Relaxed crystal structures

Sr3PuN4 (Fmm2), relaxed in r2SCAN:
{"group": "Fmm2", "cell": {"a": 7.369, "b": 10.206, "c": 7.447}, "sites": [["Sr", "4a", 0, 0, 0], ["Sr", "8b", 0.25, 0.25, 0.2448], ["Pu", "4a", 0, 0, 0.481], ["N", "8c", 0, 0.1927, 0.4957], ["N", "8d", 0.2216, 0, 0.2856]]}

SrNi2F6 (P-31m), relaxed in r2SCAN:
{"group": "P-31m", "cell": {"a": 5.232, "c": 5.244}, "sites": [["Sr", "1a", 0, 0, 0], ["Ni", "2d", "1/3", "2/3", 0.5], ["F", "6k", 0.3638, 0, 0.2887]]}

PaV3O6 (R3), relaxed in r2SCAN:
{"group": "R3", "cell": {"a": 5.307, "c": 14.191}, "sites": [["Pa", "3a", 0, 0, 0], ["V", "3a", 0, 0, 0.2002], ["V", "3a", 0, 0, 0.5099], ["V", "3a", 0, 0, 0.7022], ["O", "9b", 0.0551, 0.3602, 0.2721], ["O", "9b", 0.0196, 0.6752, 0.7742]]}
